Relaxed surfaces of MnIr2 (Cmmm)

Miller indices refer to the conventional cell with roughly a = 11.4 Å, b = 3.9 Å, c = 3.8 Å. A slab's termination, or an adsorbate's site, needn't be the most stable one. Unless it was free, the lattice is the bulk crystal's, which may come from another functional.

A (311) slab (16 Ir and 8 Mn atoms), relaxed in r2SCAN:
24
Lattice="5.3743 0 0 1.2579 7.0219 0 0 0 20.9467" pbc="T T F"
Mn 1.255 3.826 7.104
Mn 5.276 6.254 7.134
Ir 2.665 1.519 7.217
Ir 5.316 1.557 7.212
Ir 2.615 6.182 7.238
Ir 3.908 3.864 7.251
Ir 2.696 0.005 9.407
Ir 1.296 2.348 9.409
Mn 3.999 2.317 9.37
Mn 2.628 4.693 9.378
Ir 5.324 4.664 9.374
Ir 6.628 7.013 9.368
Ir 2.706 3.132 11.538
Ir 1.307 5.475 11.54
Mn 1.374 0.788 11.568
Ir 4.052 0.817 11.572
Mn 5.378 3.163 11.576
Ir 4.006 5.489 11.579
Ir 5.468 1.616 13.695
Ir 4.06 3.923 13.735
Ir 1.337 3.961 13.73
Ir 2.645 6.32 13.709
Mn 2.747 1.654 13.843
Mn 5.359 6.247 13.813

A (311) slab with O added as an adsorbate (32 Ir, 16 Mn and 1 O atoms, net moment 0.3 μB), relaxed in r2SCAN with the first 24 atoms held:
49
Lattice="-4.1164 7.0219 0 -6.6322 -7.0219 0 0 0 20.9467" pbc="T T F"
Mn -5.377 -3.196 5.854
Mn -6.731 -0.767 5.884
Mn -1.356 -0.767 5.884
Mn -4.119 3.826 5.854
Ir -6.69 -5.464 5.962
Ir -8.098 -3.158 6.001
Ir -9.391 -0.84 5.988
Ir -4.017 -0.84 5.988
Ir -8.083 1.519 5.967
Ir -2.709 1.519 5.967
Ir -5.432 1.557 5.962
Ir -6.84 3.864 6.001
Ir -6.682 -2.358 8.124
Mn -9.379 -2.329 8.128
Mn -4.004 -2.329 8.128
Ir -5.379 -0.009 8.118
Mn -6.75 2.317 8.12
Mn -1.375 2.317 8.12
Ir -5.424 4.664 8.124
Ir -4.121 7.013 8.118
Ir -5.336 -4.673 8.159
Ir -8.053 0.005 8.157
Ir -2.679 0.005 8.157
Ir -4.078 2.348 8.159
Mn -6.624 -3.857 10.32
Ir -3.922 -3.884 10.285
Ir -7.993 -1.534 10.319
Ir -5.316 -1.529 10.307
Ir -2.625 -1.528 10.335
Mn -9.37 0.788 10.314
Ir -6.699 0.817 10.322
Mn -4.004 0.777 10.319
Ir -1.316 0.819 10.309
Ir -2.666 3.114 10.324
Mn -5.358 3.167 10.314
Ir -4.07 5.491 10.309
Ir -6.496 -5.391 12.423
Ir -5.3 1.642 12.422
Ir -7.92 -3.09 12.484
Ir -5.293 -3.04 12.468
Mn -6.624 -0.761 12.548
Ir -3.991 -0.761 12.517
Ir -9.33 -0.696 12.454
Ir -6.666 3.889 12.469
Ir -4.021 3.969 12.482
Mn -1.212 -0.769 12.64
Mn -7.999 1.656 12.594
Mn -2.596 1.675 12.604
O -2.568 0.113 13.659

A (311) slab with CO added as an adsorbate (1 C, 32 Ir, 16 Mn and 1 O atoms, net moment 0.5 μB), relaxed in r2SCAN with the first 24 atoms held:
50
Lattice="-4.1164 7.0219 0 -6.6322 -7.0219 0 0 0 20.9467" pbc="T T F"
Mn -5.377 -3.196 5.854
Mn -6.731 -0.767 5.884
Mn -1.356 -0.767 5.884
Mn -4.119 3.826 5.854
Ir -6.69 -5.464 5.962
Ir -8.098 -3.158 6.001
Ir -9.391 -0.84 5.988
Ir -4.017 -0.84 5.988
Ir -8.083 1.519 5.967
Ir -2.709 1.519 5.967
Ir -5.432 1.557 5.962
Ir -6.84 3.864 6.001
Ir -6.682 -2.358 8.124
Mn -9.379 -2.329 8.128
Mn -4.004 -2.329 8.128
Ir -5.379 -0.009 8.118
Mn -6.75 2.317 8.12
Mn -1.375 2.317 8.12
Ir -5.424 4.664 8.124
Ir -4.121 7.013 8.118
Ir -5.336 -4.673 8.159
Ir -8.053 0.005 8.157
Ir -2.679 0.005 8.157
Ir -4.078 2.348 8.159
Mn -6.627 -3.851 10.327
Ir -3.956 -3.876 10.313
Ir -7.987 -1.539 10.319
Ir -5.323 -1.548 10.307
Ir -2.622 -1.538 10.318
Mn -9.375 0.801 10.312
Ir -6.698 0.815 10.339
Mn -3.997 0.778 10.315
Ir -1.313 0.818 10.322
Ir -2.655 3.132 10.278
Mn -5.383 3.17 10.324
Ir -4.061 5.473 10.282
Ir -6.556 -5.419 12.442
Ir -9.346 -0.701 12.443
Ir -5.268 1.615 12.436
Ir -7.967 -3.123 12.463
Mn -6.636 -0.762 12.539
Ir -3.946 -0.683 12.456
Ir -6.647 3.942 12.476
Ir -4.02 3.957 12.471
Mn -1.251 -0.772 12.551
Mn -7.986 1.649 12.575
Mn -2.622 1.642 12.578
Ir -5.247 -3.076 12.715
C -5.363 -3.071 14.545
O -5.416 -3.058 15.695

A (311) slab (32 Ir and 16 Mn atoms), relaxed in r2SCAN with the first 24 atoms held:
48
Lattice="-4.1164 7.0219 0 -6.6322 -7.0219 0 0 0 20.9467" pbc="T T F"
Mn -5.377 -3.196 5.854
Mn -6.731 -0.767 5.884
Mn -1.356 -0.767 5.884
Mn -4.119 3.826 5.854
Ir -6.69 -5.464 5.962
Ir -8.098 -3.158 6.001
Ir -9.391 -0.84 5.988
Ir -4.017 -0.84 5.988
Ir -8.083 1.519 5.967
Ir -2.709 1.519 5.967
Ir -5.432 1.557 5.962
Ir -6.84 3.864 6.001
Ir -6.682 -2.358 8.124
Mn -9.379 -2.329 8.128
Mn -4.004 -2.329 8.128
Ir -5.379 -0.009 8.118
Mn -6.75 2.317 8.12
Mn -1.375 2.317 8.12
Ir -5.424 4.664 8.124
Ir -4.121 7.013 8.118
Ir -5.336 -4.673 8.159
Ir -8.053 0.005 8.157
Ir -2.679 0.005 8.157
Ir -4.078 2.348 8.159
Mn -6.63 -3.86 10.323
Ir -3.927 -3.892 10.288
Ir -8.002 -1.533 10.325
Ir -5.328 -1.548 10.292
Ir -2.627 -1.533 10.325
Mn -9.377 0.787 10.319
Ir -6.698 0.815 10.324
Mn -4.003 0.787 10.319
Ir -1.325 0.815 10.324
Ir -2.669 3.13 10.287
Mn -5.372 3.163 10.323
Ir -4.07 5.474 10.292
Ir -6.54 -5.406 12.443
Ir -5.282 1.616 12.442
Ir -7.949 -3.1 12.482
Ir -5.299 -3.061 12.479
Ir -9.361 -0.702 12.458
Ir -3.987 -0.701 12.457
Ir -6.691 3.922 12.483
Ir -4.041 3.961 12.479
Mn -6.648 -0.776 12.564
Mn -1.274 -0.775 12.563
Mn -8.003 1.652 12.592
Mn -2.629 1.653 12.591
